Relaxed crystal structures

TlPaO3 (Pm-3m), relaxed in HSE06:
{"group": "Pm-3m", "cell": {"a": 4.366}, "sites": [["Tl", "1a", 0, 0, 0], ["Pa", "1b", 0.5, 0.5, 0.5], ["O", "3c", 0, 0.5, 0.5]]}

PbTiO3 (P4mm), relaxed in HSE06:
{"group": "P4mm", "cell": {"a": 3.808, "c": 4.687}, "sites": [["Pb", "1a", 0, 0, 0], ["Ti", "1b", 0.5, 0.5, 0.5585], ["O", "1b", 0.5, 0.5, 0.1925], ["O", "2c", 0.5, 0, 0.6699]]}

PbTiO3 (P4mm), relaxed in HSEsol:
{"group": "P4mm", "cell": {"a": 3.818, "c": 4.343}, "sites": [["Pb", "1a", 0, 0, 0], ["Ti", "1b", 0.5, 0.5, 0.5455], ["O", "1b", 0.5, 0.5, 0.1473], ["O", "2c", 0.5, 0, 0.6434]]}

PbTiO3 (R3m), relaxed in HSE06:
{"group": "R3m", "cell": {"a": 5.577, "c": 6.957}, "sites": [["Pb", "3a", 0, 0, 0], ["Ti", "3a", 0, 0, 0.4786], ["O", "9b", 0.1653, 0.8347, 0.2716]]}

TlNbO3 (Fd-3m), relaxed in HSE06:
{"group": "Fd-3m", "origin": 2, "cell": {"a": 10.644}, "sites": [["Tl", "16d", 0.5, 0.5, 0.5], ["Nb", "16c", 0, 0, 0], ["O", "48f", 0.3097, 0.125, 0.125]]}

InPaO3 (Pm-3m), relaxed in HSE06:
{"group": "Pm-3m", "cell": {"a": 4.362}, "sites": [["In", "1a", 0, 0, 0], ["Pa", "1b", 0.5, 0.5, 0.5], ["O", "3c", 0, 0.5, 0.5]]}

InPaO3 (R3m), no spin, relaxed in HSE06:
{"group": "R3m", "cell": {"a": 6.173, "c": 7.534}, "sites": [["In", "3a", 0, 0, 0], ["Pa", "3a", 0, 0, 0.4752], ["O", "9b", 0.1613, 0.8387, 0.2961]]}

PbTiO3 (P4122), relaxed in HSE06:
{"group": "P4_122", "cell": {"a": 3.984, "c": 15.635}, "sites": [["Pb", "4a", 0, 0.0714, 0], ["Ti", "4c", 0.4723, 0.4723, 0.375], ["O", "4b", 0.5, 0.4716, 0], ["O", "8d", 0.5153, 0.0147, 0.3737]]}

AgNbO3 (R3c), relaxed in HSE06:
{"group": "R3c", "cell": {"a": 5.544, "c": 13.857}, "sites": [["Ag", "6a", 0, 0, 0.272], ["Nb", "6a", 0, 0, 0.0268], ["O", "18b", 0.1109, 0.3331, 0.094]]}

TiSnO3 (R3m), relaxed in HSE06:
{"group": "R3m", "cell": {"a": 5.575, "c": 6.999}, "sites": [["Ti", "3a", 0, 0, 0], ["Sn", "3a", 0, 0, 0.4496], ["O", "9b", 0.1715, 0.8285, 0.886]]}

BiGaO3 (R3c), relaxed in HSE06:
{"group": "R3c", "cell": {"a": 5.53, "c": 13.817}, "sites": [["Bi", "6a", 0, 0, 0], ["Ga", "6a", 0, 0, 0.2201], ["O", "18b", 0.4545, 0.0183, 0.9503]]}
